Relaxed crystal structures

La5Au3 (P63/mcm), relaxed in r2SCAN:
{"group": "P6_3/mcm", "cell": {"a": 8.886, "c": 7.053}, "sites": [["La", "4d", "1/3", "2/3", 0], ["La", "6g", 0.2442, 0, 0.25], ["Au", "6g", 0.6031, 0, 0.25]]}

Ho5Sb3 (P63/mcm), relaxed in r2SCAN:
{"group": "P6_3/mcm", "cell": {"a": 8.903, "c": 6.245}, "sites": [["Ho", "4d", "1/3", "2/3", 0], ["Ho", "6g", 0.2478, 0, 0.25], ["Sb", "6g", 0.6125, 0, 0.25]]}
